Relaxed structures: P63/mmc V2GaC(0001) on I41/amd TiO2(101)

8 cells of V2GaC(0001) on 3 of TiO2(101), with [1-540] along [1-3-1]; the film is strained by +1.5% and −2.5% in the plane and +0.4% along its normal. The learned potential PET-MAD placed the film on the substrate, for up to three pairs of terminations. DFT then relaxed up to 6 Å on each side of the interface, with the rest of the substrate held and the rest of the film rigid, and the same atoms of each slab alone.

The interface (16 C, 16 Ga, 72 O, 36 Ti and 32 V atoms), relaxed in r2SCAN+rVV10:
172
Lattice="-5.678 -5.1208 0 5.678 -5.1208 0 0 0 46.08" pbc="T T F"
O -0.004 -9.292 6.887
O -1.897 -4.171 6.887
O 1.888 -4.171 6.887
O -1.895 -7.179 7.52
O 1.89 -7.179 7.52
O -0.002 -2.058 7.52
Ti -0.004 -7.681 7.741
Ti -1.896 -2.56 7.741
Ti 1.889 -2.56 7.741
O -3.788 -5.726 8.291
O -0.003 -5.726 8.291
O 3.782 -5.726 8.291
Ti -1.901 -5.349 8.309
Ti 1.884 -5.349 8.309
Ti -0.009 -0.228 8.309
O -0.002 -8.616 9.25
O -1.895 -3.495 9.25
O 1.891 -3.495 9.25
O -1.894 -5.74 10.348
O 1.891 -5.74 10.348
O -0.001 -0.619 10.348
Ti 0.004 -9.104 11.145
Ti -1.888 -3.983 11.145
Ti 1.897 -3.983 11.145
O -3.785 -3.581 11.271
O 0 -3.581 11.271
O 3.785 -3.581 11.271
O 0 -7.223 11.827
O -1.893 -2.102 11.827
O 1.893 -2.102 11.827
Ti -1.893 -6.856 11.973
Ti 1.893 -6.856 11.973
Ti 0 -1.735 11.973
O 0 -10.133 12.706
O -1.893 -5.012 12.706
O 1.893 -5.012 12.706
O -1.893 -7.189 13.877
O 1.893 -7.189 13.877
O 0 -2.068 13.877
Ti -1.893 -5.345 14.611
Ti 1.893 -5.345 14.611
Ti 0 -0.224 14.611
O -3.785 -4.978 14.757
O 0 -4.978 14.757
O 3.785 -4.978 14.757
O 0 -8.622 15.344
O -1.893 -3.501 15.344
O 1.893 -3.501 15.344
Ti -1.893 -8.255 15.49
Ti 1.893 -8.255 15.49
Ti 0 -3.134 15.49
O -1.893 -6.411 16.223
O 1.893 -6.411 16.223
O 0 -1.291 16.223
O -3.785 -3.467 17.394
O 0 -3.467 17.394
O 3.785 -3.467 17.394
Ti -1.893 -6.744 18.128
Ti 1.893 -6.744 18.128
Ti 0 -1.623 18.128
O -3.785 -6.377 18.274
O 0 -6.377 18.274
O 3.785 -6.377 18.274
O 0 -10.021 18.861
O -1.893 -4.9 18.861
O 1.893 -4.9 18.861
Ti -3.785 -4.533 19.007
Ti 0 -4.533 19.007
Ti 3.785 -4.533 19.007
O -1.893 -7.81 19.741
O 1.893 -7.81 19.741
O 0 -2.69 19.741
O -3.785 -4.866 20.912
O 0 -4.866 20.912
O 3.785 -4.866 20.912
Ti -1.893 -8.143 21.645
Ti 1.893 -8.143 21.645
Ti 0 -3.022 21.645
O -0.006 -7.764 21.812
O -1.893 -2.683 21.813
O 1.899 -2.643 21.812
O 1.89 -6.305 22.395
Ti 3.785 -5.946 22.432
O 0.002 -1.184 22.395
O -1.893 -6.295 22.451
Ti -3.788 -5.94 22.504
Ti 0.002 -5.941 22.504
O 3.785 -4.108 23.233
O -3.841 -4.085 23.29
O 0.055 -4.085 23.29
O 3.785 -6.337 24.386
O -3.824 -6.279 24.544
O 0.039 -6.279 24.544
Ti 3.785 -4.605 25.063
Ti -3.795 -4.506 25.108
Ti 0.011 -4.506 25.108
O -1.893 -4.084 25.205
O -0.08 -9.124 25.386
O 1.972 -4.003 25.386
Ti -1.893 -2.273 26.015
O 1.944 -7.861 26.312
Ti 0.064 -7.353 26.26
O -0.051 -2.74 26.312
Ti 1.829 -2.232 26.26
O 3.785 -5.556 26.709
O -3.559 -5.447 26.962
O -0.227 -5.447 26.962
O -1.893 -7.704 27.088
V -3.407 -3.181 28.342
V -0.38 -3.182 28.342
V -1.893 -5.928 28.36
V -4.67 -5.783 28.537
V 0.884 -5.783 28.537
V 3.785 -5.756 28.539
V -0.568 -8.357 28.606
V 2.46 -3.236 28.606
C -1.893 -4.086 29.35
C 2.356 -6.667 29.533
C -0.464 -1.546 29.532
C 0.948 -9.205 29.564
C -3.309 -6.667 29.623
C -0.477 -6.667 29.623
C 0.944 -4.084 29.564
C 3.785 -4.15 29.728
V -3.26 -4.93 30.618
V -0.527 -4.931 30.618
V -1.893 -2.47 30.584
V 0.972 -7.538 30.677
V 2.325 -4.994 30.717
V 5.244 -4.995 30.717
V 0.919 -2.418 30.676
V -1.893 -7.502 30.751
Ga -0.456 -8.403 32.789
Ga 3.785 -5.877 32.765
Ga -4.692 -5.835 32.77
Ga -1.893 -5.795 32.776
Ga 0.906 -5.835 32.77
Ga -3.296 -3.273 32.765
Ga -0.49 -3.273 32.765
Ga 2.348 -3.283 32.789
V -1.893 -7.53 34.868
V 0.946 -7.53 34.868
V -3.312 -4.969 34.868
V -0.473 -4.969 34.868
V 2.366 -4.969 34.868
V 5.205 -4.969 34.868
V -1.893 -2.409 34.868
V 0.946 -2.409 34.868
C 0.946 -9.23 35.977
C -3.313 -6.67 35.977
C -0.474 -6.67 35.977
C 2.365 -6.67 35.977
C -1.893 -4.109 35.977
C 0.945 -4.109 35.977
C 3.784 -4.109 35.977
C -0.474 -1.549 35.977
V -0.472 -8.371 37.083
V -4.731 -5.811 37.083
V -1.892 -5.811 37.083
V 0.947 -5.811 37.083
V 3.786 -5.811 37.083
V -3.311 -3.25 37.083
V -0.472 -3.251 37.083
V 2.367 -3.251 37.083
Ga -1.892 -7.515 39.173
Ga 0.947 -7.515 39.173
Ga -3.311 -4.954 39.173
Ga -0.472 -4.954 39.173
Ga 2.367 -4.954 39.173
Ga 5.206 -4.954 39.173
Ga -1.892 -2.394 39.173
Ga 0.947 -2.394 39.173

The strained slab of P63/mmc V2GaC(0001) alone (16 C, 16 Ga and 32 V atoms), relaxed in r2SCAN+rVV10:
64
Lattice="-5.678 -5.1208 0 5.678 -5.1208 0 0 0 24" pbc="T T F"
V -0.476 -8.28 6.668
V -4.734 -5.72 6.668
V -1.895 -5.72 6.668
V 0.944 -5.72 6.668
V 3.783 -5.72 6.668
V -3.315 -3.159 6.668
V -0.476 -3.159 6.668
V 2.363 -3.159 6.668
C 0.944 -9.149 7.703
C -3.315 -6.589 7.703
C -0.476 -6.589 7.703
C 2.363 -6.589 7.703
C -1.895 -4.028 7.703
C 0.944 -4.028 7.703
C 3.783 -4.028 7.703
C -0.476 -1.468 7.703
V -1.895 -7.456 8.839
V 0.944 -7.456 8.839
V -3.315 -4.896 8.839
V -0.476 -4.896 8.839
V 2.363 -4.896 8.839
V 5.202 -4.896 8.839
V -1.895 -2.335 8.839
V 0.944 -2.335 8.839
Ga -0.475 -8.311 10.938
Ga -4.734 -5.75 10.938
Ga -1.895 -5.75 10.938
Ga 0.944 -5.75 10.938
Ga 3.783 -5.75 10.938
Ga -3.314 -3.19 10.938
Ga -0.475 -3.19 10.938
Ga 2.364 -3.19 10.938
V -1.894 -7.443 13.03
V 0.945 -7.443 13.03
V -3.313 -4.883 13.03
V -0.475 -4.883 13.03
V 2.365 -4.883 13.03
V 5.203 -4.883 13.03
V -1.894 -2.323 13.03
V 0.945 -2.323 13.03
C 0.944 -9.144 14.139
C -3.314 -6.583 14.139
C -0.475 -6.583 14.139
C 2.364 -6.584 14.139
C -1.895 -4.023 14.139
C 0.944 -4.023 14.139
C 3.783 -4.023 14.139
C -0.475 -1.463 14.139
V -0.474 -8.285 15.245
V -4.732 -5.725 15.245
V -1.893 -5.725 15.245
V 0.946 -5.725 15.245
V 3.785 -5.725 15.245
V -3.313 -3.164 15.245
V -0.474 -3.164 15.245
V 2.365 -3.164 15.245
Ga -1.893 -7.429 17.335
Ga 0.946 -7.428 17.335
Ga -3.312 -4.868 17.335
Ga -0.473 -4.868 17.335
Ga 2.366 -4.868 17.335
Ga 5.205 -4.868 17.335
Ga -1.893 -2.308 17.335
Ga 0.946 -2.308 17.335
